Relaxed structures from a DFT study of the reaction B-O + HF → B-F + H-O of one molecule with one B-O bond in borosilicate glass with four B to 15 Si (modelled as Si30B8O72)

They can include metastable forms, forms that only their symmetry keeps from distorting, and reference structures, such as a clean host or a free molecule. Many lattices were held, and may come from another functional. Learned potentials proposed many of the starting structures, and made any amorphous part.

A cell of the film with the gas or its products, at a minimum along the reaction's path (8 B, 1 F, 1 H, 72 O and 30 Si atoms), relaxed in r2SCAN+rVV10:
112
Lattice="11.9836 0.0909 0.2505 0.0905 11.5842 0.0179 0.25 0.0179 11.8101" pbc="T T T"
Si 3.22 8.228 0.1
Si 0.982 10.237 0.114
Si 0.531 1.635 0.189
Si 10.069 10.144 0.233
O 10.904 1.776 0.484
O 6.672 7.94 0.517
O 1.074 0.171 0.617
O 8.81 2.803 0.619
O 2.235 9.39 0.629
O 11.523 9.765 0.88
B 9.944 2.355 1.25
O 1.179 2.732 1.163
Si 8.116 8.133 1.172
O 3.477 7.195 1.325
O 9.266 11.124 1.266
B 9.879 6.066 1.455
O 8.707 6.733 1.712
O 3.484 2.911 2.403
O 7.981 9.144 2.434
O 10.566 5.486 2.463
O 10.15 2.505 2.581
Si 1.871 2.996 2.583
Si 8.71 10.566 2.704
Si 3.566 7.421 2.928
O 5.813 3.951 3.014
O 1.457 4.499 3.035
O 3.321 8.983 3.248
O 5.414 1.348 3.358
Si 4.745 2.797 3.399
O 7.683 11.588 3.377
O 5.025 6.997 3.503
O 2.397 6.583 3.647
O 1.407 1.917 3.688
B 6.985 4.262 3.658
O 9.955 10.336 3.679
O 7.96 3.321 3.764
B 10.646 5.512 3.825
Si 9.537 3.05 3.971
B 2.049 5.31 3.965
O 5.382 10.413 4.039
O 0.326 11.191 4.041
Si 6.186 0.172 4.122
O 7.114 5.49 4.24
O 2.952 11.372 4.308
Si 3.84 10.023 4.351
Si 1.451 0.545 4.521
O 10.303 4.378 4.511
O 11.117 6.618 4.467
Si 5.865 6.411 4.757
O 4.268 3.053 4.924
Si 11.005 10.537 4.868
O 9.771 1.865 5.022
O 2.349 4.821 5.207
O 11.439 9.086 5.421
O 6.444 0.475 5.706
O 4.875 5.521 5.676
O 6.51 7.575 5.663
Si 10.754 7.639 5.664
O 9.147 7.818 5.664
Si 3.779 4.333 5.782
O 3.763 9.308 5.806
O 1.251 0.853 6.089
B 9.823 1.106 6.137
O 10.333 11.398 6.09
Si 7.785 8.198 6.43
O 7.603 9.802 6.463
Si 6.713 11.042 6.993
O 11.319 7.081 7.062
O 3.619 3.842 7.28
O 9.473 1.665 7.356
Si 3.885 9.758 7.361
Si 1.519 0.389 7.609
O 5.299 10.525 7.573
O 2.663 10.75 7.677
H 10.873 2.563 7.946
O 7.911 7.669 7.946
F 11.701 2.996 8.098
O 7.415 0.234 8.158
O 7.232 2.868 8.205
O 1.519 7.223 8.304
O 3.817 8.471 8.327
O 2.172 1.629 8.397
Si 8.233 1.601 8.412
Si 11.899 7.435 8.523
O 12.183 11.524 8.5
O 6.853 5.42 8.718
Si 3.67 4.291 8.818
O 3.708 5.894 8.884
O 11.494 8.961 8.904
Si 2.951 7.304 9.039
Si 7.476 6.819 9.232
Si 6.592 3.925 9.269
B 1.88 2.407 9.475
O 5.02 3.692 9.477
O 11.287 6.351 9.545
O 2.412 3.661 9.609
Si 11.849 10.382 9.59
O 8.865 1.744 9.905
O 6.358 7.665 10.037
O 8.742 6.539 10.192
O 9.889 4.163 10.252
O 1.182 10.166 10.297
O 1.117 1.892 10.462
Si 10.133 5.756 10.478
O 2.777 7.545 10.631
O 10.595 10.779 10.566
O 7.334 3.708 10.698
Si 8.828 3.08 10.846
B 6.084 8.156 11.275
O 4.911 8.835 11.471
O 9.413 8.82 11.924
O 10.609 5.941 12.005

A cell of the film with the gas or its products, at a minimum along the reaction's path (8 B, 1 F, 1 H, 72 O and 30 Si atoms), relaxed in r2SCAN+rVV10:
112
Lattice="11.9836 0.0909 0.2505 0.0905 11.5842 0.0179 0.25 0.0179 11.8101" pbc="T T T"
Si 3.188 8.209 0.089
Si 0.95 10.211 0.126
Si 0.598 1.612 0.161
O 10.974 1.864 0.341
O 8.855 2.814 0.496
O 6.633 7.926 0.483
O 2.209 9.367 0.636
O 1.008 0.133 0.674
O 11.494 9.702 0.859
B 10.01 2.414 1.124
O 1.239 2.716 1.129
Si 8.072 8.129 1.144
O 3.463 7.168 1.304
O 9.271 11.111 1.264
B 9.841 6.073 1.442
O 8.664 6.729 1.687
O 10.223 2.596 2.447
O 3.506 2.927 2.42
O 10.578 5.564 2.446
O 7.938 9.143 2.4
Si 1.889 2.986 2.568
Si 8.703 10.541 2.696
Si 3.587 7.386 2.906
O 5.854 3.922 2.995
O 1.453 4.483 3.023
O 3.335 8.944 3.235
O 5.421 1.321 3.321
Si 4.779 2.781 3.394
O 5.06 6.966 3.447
O 7.691 11.565 3.39
B 7.034 4.245 3.622
O 1.41 1.894 3.651
O 8.029 3.322 3.685
O 2.44 6.541 3.652
O 9.945 10.261 3.66
B 10.676 5.54 3.807
Si 9.612 3.058 3.87
B 2.074 5.27 3.956
O 5.375 10.392 4.029
O 0.314 11.161 3.962
Si 6.179 0.151 4.109
O 7.149 5.469 4.219
Si 3.832 10 4.333
O 2.939 11.345 4.264
Si 1.432 0.511 4.465
O 10.355 4.381 4.456
O 11.146 6.628 4.476
Si 5.893 6.393 4.714
O 9.898 1.821 4.845
Si 11.002 10.526 4.836
O 4.339 3.026 4.933
O 2.384 4.754 5.185
O 11.456 9.094 5.431
O 4.895 5.518 5.637
O 6.522 7.571 5.612
O 9.15 7.837 5.631
O 6.412 0.475 5.691
Si 10.756 7.654 5.658
Si 3.826 4.31 5.771
O 3.733 9.303 5.795
O 1.202 0.801 6.032
B 9.804 1.122 6.008
O 10.324 11.406 6.035
Si 7.782 8.209 6.39
O 7.583 9.808 6.434
Si 6.689 11.042 6.976
O 9.287 1.711 7.119
O 11.28 7.088 7.071
O 3.685 3.85 7.28
Si 3.859 9.763 7.348
Si 1.489 0.393 7.563
O 5.278 10.516 7.553
O 2.644 10.765 7.665
O 7.905 7.679 7.908
O 7.371 0.235 8.15
O 7.148 2.872 8.152
Si 8.189 1.624 8.286
O 2.126 1.686 8.275
O 1.501 7.232 8.277
O 3.789 8.486 8.326
F 11.814 3.266 8.548
Si 11.886 7.468 8.512
O 12.17 11.549 8.502
O 6.819 5.437 8.657
Si 3.668 4.306 8.816
O 3.687 5.909 8.87
O 11.49 8.992 8.89
Si 2.925 7.313 9.027
H 11.111 3.577 9.111
Si 6.569 3.944 9.224
Si 7.444 6.829 9.182
B 1.908 2.391 9.419
O 5.009 3.733 9.52
O 2.409 3.656 9.582
O 11.279 6.402 9.56
Si 11.841 10.409 9.59
O 8.899 1.784 9.751
O 6.337 7.681 9.994
O 9.94 4.176 10.125
O 8.703 6.524 10.152
O 1.166 10.179 10.306
Si 10.106 5.787 10.447
O 1.315 1.76 10.456
O 7.381 3.747 10.619
O 2.731 7.539 10.62
O 10.581 10.786 10.568
Si 8.853 3.08 10.729
B 6.049 8.152 11.238
O 4.872 8.819 11.438
O 9.372 8.812 11.893
O 10.54 5.884 11.986
Si 10.299 10.14 12.03

A cell of the film with the gas or its products, at a minimum along the reaction's path (8 B, 1 F, 1 H, 72 O and 30 Si atoms), relaxed in r2SCAN+rVV10:
112
Lattice="11.9836 0.0909 0.2505 0.0905 11.5842 0.0179 0.25 0.0179 11.8101" pbc="T T T"
Si 0.996 10.243 0.107
Si 0.521 1.648 0.233
Si 3.226 8.222 0.157
O 1.109 0.184 0.579
O 10.897 1.745 0.567
O 6.735 7.884 0.583
O 2.245 9.404 0.644
O 8.845 2.846 0.7
O 11.526 9.796 0.864
O 1.147 2.741 1.221
Si 8.201 8.102 1.182
O 9.238 11.12 1.19
B 9.949 2.334 1.347
B 9.984 6.033 1.417
O 3.391 7.192 1.402
O 8.819 6.705 1.695
O 10.69 5.463 2.415
O 8.091 9.111 2.445
O 3.437 2.839 2.462
O 10.13 2.427 2.688
Si 1.833 2.987 2.651
Si 8.751 10.578 2.662
O 5.664 4.055 3.02
Si 3.495 7.432 3.004
O 1.465 4.503 3.097
O 3.263 8.988 3.337
O 7.688 11.57 3.317
O 5.493 1.412 3.382
Si 4.718 2.807 3.435
O 7.905 3.499 3.425
B 6.894 4.381 3.542
O 4.96 7.035 3.569
O 10.033 10.432 3.593
O 1.325 1.938 3.761
B 10.64 5.537 3.787
O 2.348 6.591 3.755
Si 9.379 3.123 3.958
B 2.03 5.304 4.048
O 5.395 10.422 3.987
O 3.016 11.473 4.047
Si 6.216 0.174 4.095
O 0.401 11.121 4.089
O 7.053 5.558 4.215
Si 3.84 10.114 4.321
O 11.096 6.663 4.414
Si 1.51 0.521 4.494
O 10.182 4.45 4.476
Si 5.815 6.439 4.802
Si 10.981 10.62 4.875
O 4.258 3.037 4.973
O 9.217 2.059 5.144
O 2.337 4.8 5.286
O 11.252 9.145 5.484
O 6.46 0.426 5.688
O 4.858 5.519 5.725
O 6.459 7.594 5.724
Si 10.725 7.63 5.66
Si 3.779 4.316 5.836
O 9.111 7.629 5.755
O 3.687 9.603 5.86
B 10.136 1.433 5.993
O 10.317 11.616 5.957
O 1.586 0.641 6.09
F 11.349 2.107 6.091
O 7.733 9.775 6.409
Si 7.777 8.16 6.469
O 11.427 7.066 7
Si 6.838 11.007 6.95
O 3.658 3.826 7.344
Si 3.975 9.852 7.439
O 9.603 1.79 7.579
O 5.476 10.441 7.612
Si 1.623 0.375 7.657
H 10.361 2.212 8.015
O 7.826 7.714 8.018
O 2.911 10.923 8.012
O 7.569 0.219 8.088
O 0.288 11.34 8.192
O 1.936 1.8 8.343
O 7.2 2.824 8.308
O 1.552 7.194 8.346
O 3.832 8.484 8.288
Si 8.237 1.6 8.523
Si 11.935 7.389 8.491
O 6.869 5.391 8.742
Si 3.69 4.314 8.87
O 3.759 5.916 8.902
O 11.506 8.9 8.909
Si 2.996 7.325 9.05
Si 6.588 3.923 9.35
Si 7.459 6.799 9.278
B 1.813 2.493 9.505
O 11.28 6.265 9.45
O 5.016 3.706 9.571
Si 11.886 10.329 9.563
O 2.413 3.713 9.66
O 8.809 1.706 10.041
O 6.33 7.574 10.138
O 9.892 4.111 10.242
O 8.762 6.509 10.191
O 1.201 10.13 10.292
Si 10.152 5.717 10.445
O 1.07 1.967 10.501
O 10.622 10.765 10.513
O 2.838 7.569 10.644
O 7.342 3.736 10.778
Si 8.823 3.081 10.935
B 6.107 8.094 11.377
O 4.953 8.793 11.606
O 9.45 8.798 11.89
O 10.684 5.907 11.951
Si 10.328 10.162 11.998

A cell of the film after the reaction (8 B, 1 F, 1 H, 72 O and 30 Si atoms), relaxed in r2SCAN+rVV10:
112
Lattice="11.9836 0.0909 0.2505 0.0905 11.5842 0.0179 0.25 0.0179 11.8101" pbc="T T T"
Si 3.237 8.254 0.125
Si 0.989 10.275 0.114
Si 0.5 1.66 0.252
O 1.096 0.203 0.622
O 10.88 1.759 0.61
O 6.707 7.911 0.576
O 2.236 9.417 0.624
O 8.818 2.839 0.706
O 11.516 9.811 0.844
O 1.143 2.76 1.217
Si 8.167 8.13 1.192
O 9.222 11.141 1.188
B 9.906 2.323 1.38
O 3.447 7.233 1.37
B 9.938 6.051 1.46
O 8.782 6.74 1.73
O 3.453 2.828 2.432
O 8.044 9.153 2.443
O 10.604 5.43 2.456
Si 1.851 3.001 2.636
O 10.05 2.379 2.731
Si 8.753 10.596 2.668
O 5.641 4.093 3.039
Si 3.503 7.478 2.976
O 1.495 4.527 3.051
O 3.291 9.043 3.284
O 5.521 1.45 3.406
Si 4.711 2.825 3.436
O 7.733 11.597 3.38
O 7.859 3.492 3.49
O 10.075 10.391 3.537
B 6.87 4.4 3.575
O 4.935 7.059 3.609
O 2.306 6.659 3.672
O 1.351 1.962 3.76
B 10.588 5.494 3.829
Si 9.326 3.085 4.015
B 2.021 5.367 3.988
O 5.422 10.455 3.981
Si 6.237 0.207 4.123
O 0.441 11.126 4.069
O 3.045 11.505 4.098
O 7.04 5.585 4.233
Si 3.868 10.134 4.309
Si 1.523 0.548 4.506
O 10.155 4.401 4.521
O 11.067 6.613 4.454
Si 5.803 6.46 4.832
Si 11.023 10.588 4.819
O 4.199 3.068 4.957
O 9.147 2.039 5.222
O 2.324 4.901 5.239
O 11.325 9.116 5.427
O 6.428 0.458 5.723
Si 10.726 7.634 5.662
O 9.112 7.724 5.73
Si 3.73 4.357 5.816
O 4.856 5.523 5.754
O 6.458 7.604 5.762
O 3.725 9.554 5.823
O 10.319 11.56 5.892
B 10.129 1.381 5.98
F 11.344 2.047 5.969
O 1.567 0.68 6.107
Si 7.777 8.2 6.484
O 7.677 9.812 6.462
O 11.386 7.085 7.031
Si 6.781 11.045 6.996
O 3.515 3.865 7.312
Si 3.95 9.795 7.412
O 9.725 1.594 7.605
O 5.4 10.488 7.634
Si 1.611 0.352 7.662
O 7.893 7.737 8.024
O 2.784 10.771 7.962
O 7.493 0.26 8.146
H 10.504 1.246 8.089
O 7.406 2.897 8.207
O 3.866 8.41 8.243
O 1.572 7.147 8.322
O 2.053 1.699 8.421
Si 8.311 1.591 8.506
Si 11.954 7.397 8.503
O 12.2 11.515 8.457
O 6.902 5.43 8.711
Si 3.72 4.265 8.849
O 11.579 8.93 8.901
O 3.779 5.866 8.968
Si 3.015 7.282 9.038
Si 6.678 3.929 9.25
Si 7.491 6.825 9.276
O 5.109 3.628 9.376
O 11.297 6.314 9.506
B 1.874 2.428 9.557
Si 11.881 10.364 9.572
O 2.52 3.62 9.726
O 8.86 1.706 10.034
O 6.354 7.61 10.114
O 8.769 6.52 10.215
O 9.927 4.137 10.296
O 1.197 10.223 10.295
O 1.039 1.958 10.511
Si 10.165 5.743 10.487
O 10.593 10.762 10.503
O 2.836 7.598 10.618
O 7.365 3.725 10.711
Si 8.848 3.084 10.928
B 6.107 8.132 11.347
O 4.952 8.842 11.545
O 9.427 8.814 11.902
O 10.667 5.954 12.002
Si 10.308 10.175 11.999
